Relaxed surfaces of FeMn2N3 (I4/mmm)

Miller indices refer to the conventional cell with roughly a = 2.9 Å, c = 12.3 Å. A slab's termination, or an adsorbate's site, needn't be the most stable one. Unless it was free, the lattice is the bulk crystal's, which may come from another functional.

A (001) slab (2 Fe, 4 Mn and 6 N atoms), relaxed in r2SCAN:
12
Lattice="2.9954 0 0 0 2.9954 0 0 0 24.5274" pbc="T T F"
Mn 0 0 7.088
N 1.498 1.498 7.063
Fe 1.498 1.498 9.086
N 0 0 9.22
Mn 0 0 11.223
N 1.498 1.498 11.275
N 0 0 13.252
Mn 1.498 1.498 13.304
N 1.498 1.498 15.308
Fe 0 0 15.441
Mn 1.498 1.498 17.438
N 0 0 17.465

A (110) slab (12 Fe, 24 Mn and 36 N atoms), relaxed in r2SCAN:
72
Lattice="4.2361 0 0 0 12.2612 0 0 0 24.8703" pbc="T T F"
N 2.118 0 7.062
Mn 2.118 2.009 7.101
Mn 0 4.121 7.101
N 0 6.131 7.062
Mn 0 8.14 7.101
Mn 2.118 10.252 7.101
Fe 0 0 7.23
N 0 2.06 7.187
N 2.118 4.071 7.187
Fe 2.118 6.131 7.23
N 2.118 8.19 7.187
N 0 10.202 7.187
Fe 2.118 0 9.23
Mn 0 2.048 9.232
Mn 2.118 4.083 9.232
Fe 0 6.131 9.23
Mn 2.118 8.178 9.232
Mn 0 10.214 9.232
N 0 0 9.264
N 2.118 2.048 9.305
N 0 4.083 9.305
N 2.118 6.131 9.264
N 0 8.179 9.305
N 2.118 10.213 9.305
Fe 0 0 11.371
N 2.118 0 11.398
Mn 2.118 2.025 11.376
N 0 2.061 11.376
Mn 0 4.106 11.376
N 2.118 4.07 11.376
N 0 6.131 11.398
Fe 2.118 6.131 11.371
Mn 0 8.155 11.376
N 2.118 8.191 11.376
N 0 10.201 11.376
Mn 2.118 10.236 11.376
N 0 0 13.472
Fe 2.118 0 13.5
Mn 0 2.025 13.494
N 2.118 2.061 13.495
N 0 4.07 13.495
Mn 2.118 4.106 13.494
Fe 0 6.131 13.5
N 2.118 6.131 13.472
N 0 8.191 13.495
Mn 2.118 8.155 13.494
Mn 0 10.236 13.494
N 2.118 10.201 13.495
Fe 0 0 15.64
N 2.118 0 15.607
N 0 2.048 15.566
Mn 2.118 2.048 15.638
Mn 0 4.083 15.638
N 2.118 4.083 15.566
N 0 6.131 15.607
Fe 2.118 6.131 15.64
Mn 0 8.178 15.638
N 2.118 8.179 15.566
N 0 10.213 15.566
Mn 2.118 10.214 15.638
Fe 2.118 0 17.64
Fe 0 6.131 17.64
N 2.118 2.06 17.683
N 0 4.071 17.683
N 0 8.19 17.683
N 2.118 10.202 17.683
N 0 0 17.808
Mn 0 2.009 17.769
Mn 2.118 4.121 17.769
N 2.118 6.131 17.808
Mn 2.118 8.14 17.769
Mn 0 10.252 17.769

A (112) slab (12 Fe, 24 Mn and 36 N atoms), relaxed in r2SCAN:
72
Lattice="4.2361 0 0 0 12.9723 0 0 0 26.2917" pbc="T T F"
N 2.118 0.219 7.077
Fe 0 0.253 7.247
Mn 2.118 1.974 7.782
N 0 2.039 7.902
N 0 8.477 7.906
Mn 2.118 8.496 7.855
Mn 0 3.963 8.488
Mn 0 10.338 8.492
N 2.118 3.888 8.55
N 2.118 10.344 8.589
Fe 2.118 12.311 8.922
N 0 12.313 9.056
N 0 5.793 9.181
Fe 2.118 5.716 9.261
Mn 0 7.681 9.683
Mn 0 1.261 9.812
N 2.118 7.678 9.796
N 2.118 1.248 9.865
Mn 2.118 3.169 10.486
N 0 9.604 10.505
Mn 2.118 9.668 10.467
N 0 3.147 10.565
Fe 0 11.554 11.082
N 2.118 11.587 11.142
Fe 0 5.089 11.173
N 2.118 5.088 11.199
Mn 2.118 0.523 11.79
N 0 0.564 11.821
N 0 7.041 11.812
Mn 2.118 7.019 11.791
N 2.118 8.952 12.443
Mn 0 2.487 12.511
N 2.118 2.457 12.5
Mn 0 8.964 12.468
N 0 10.903 13.093
Fe 2.118 10.908 13.11
N 0 4.404 13.2
Fe 2.118 4.399 13.183
Mn 0 6.343 13.825
N 2.118 6.355 13.849
Mn 0 12.82 13.781
N 2.118 12.85 13.793
N 0 1.77 14.472
Mn 2.118 1.812 14.503
N 0 8.266 14.481
Mn 2.118 8.288 14.502
Fe 0 10.218 15.12
N 2.118 10.219 15.094
N 2.118 3.72 15.15
Fe 0 3.753 15.211
N 0 12.16 15.728
Mn 2.118 5.639 15.825
N 0 5.703 15.788
Mn 2.118 12.138 15.807
N 2.118 1.087 16.428
Mn 0 1.073 16.48
N 2.118 7.629 16.497
Mn 0 7.625 16.61
Fe 2.118 9.592 17.032
N 0 9.514 17.112
N 0 2.994 17.236
Fe 2.118 2.996 17.37
N 2.118 4.963 17.704
N 2.118 11.419 17.742
Mn 0 4.969 17.801
Mn 0 11.344 17.805
N 0 0.296 18.391
N 0 6.83 18.387
Mn 2.118 6.811 18.438
Mn 2.118 0.361 18.511
Fe 0 2.082 19.045
N 2.118 2.116 19.215

A (116) slab (16 Fe, 32 Mn and 48 N atoms), relaxed in r2SCAN:
96
Lattice="4.2361 0 0 0 17.659 0 0 0 30.4784" pbc="T T F"
N 0 1.045 7.395
Mn 2.118 1.138 7.424
N 2.118 2.62 8.714
N 2.118 17.231 8.745
Mn 0 17.264 8.712
Fe 0 2.427 8.753
Mn 2.118 3.985 10.098
N 0 15.762 10.09
Mn 2.118 15.791 10.113
Fe 2.118 1.04 10.196
N 0 3.92 10.191
Mn 2.118 7.061 10.243
N 0 1.086 10.263
N 0 6.966 10.261
Mn 0 5.447 11.496
Mn 0 14.296 11.5
N 2.118 14.295 11.495
Mn 0 2.506 11.616
N 2.118 5.423 11.572
N 2.118 8.444 11.638
Fe 0 17.166 11.572
N 2.118 2.508 11.68
Fe 0 8.264 11.672
N 2.118 17.257 11.683
N 0 12.843 12.927
Mn 2.118 12.881 12.943
N 0 3.972 13.049
Mn 2.118 9.804 12.995
Fe 2.118 15.7 12.968
Mn 2.118 1.03 13.085
N 0 1.081 13.111
Mn 2.118 3.996 13.087
Fe 2.118 6.916 13.129
N 0 9.725 13.088
N 0 15.793 13.085
N 0 6.884 13.157
Mn 0 11.327 14.301
N 2.118 11.329 14.324
Fe 0 14.224 14.402
Mn 0 2.497 14.528
N 2.118 2.467 14.496
Mn 0 8.341 14.549
N 2.118 14.324 14.504
Mn 0 17.208 14.508
Fe 0 5.406 14.572
N 2.118 5.41 14.599
N 2.118 8.325 14.622
N 2.118 17.262 14.55
N 0 0.973 15.93
N 0 9.909 15.858
Mn 2.118 9.893 15.931
N 0 12.824 15.881
Fe 2.118 12.829 15.908
Mn 2.118 1.027 15.972
N 0 3.911 15.976
Mn 2.118 15.738 15.952
N 0 15.768 15.984
Fe 2.118 4.011 16.078
N 0 6.906 16.156
Mn 2.118 6.908 16.179
N 2.118 11.351 17.323
N 2.118 2.442 17.395
N 2.118 8.51 17.392
Fe 0 11.318 17.35
Mn 0 14.239 17.393
N 2.118 14.263 17.431
Mn 0 17.205 17.395
N 2.118 17.154 17.369
Fe 0 2.535 17.512
Mn 0 5.354 17.537
Mn 0 8.431 17.485
N 2.118 5.393 17.553
N 0 0.978 18.797
N 0 9.791 18.842
Fe 2.118 9.971 18.808
N 0 15.727 18.8
Fe 2.118 1.07 18.908
N 0 12.812 18.908
Mn 2.118 15.729 18.864
N 0 3.94 18.985
Mn 2.118 3.939 18.98
Mn 2.118 12.788 18.984
Mn 0 11.174 20.236
N 2.118 11.269 20.218
N 2.118 17.149 20.217
N 2.118 14.314 20.288
Fe 0 17.194 20.284
Mn 0 2.444 20.367
N 2.118 2.473 20.39
Mn 0 14.249 20.382
N 0 1.004 21.735
Fe 2.118 15.807 21.727
Mn 2.118 0.971 21.768
N 0 15.614 21.765
Mn 0 17.097 23.055
N 2.118 17.189 23.085
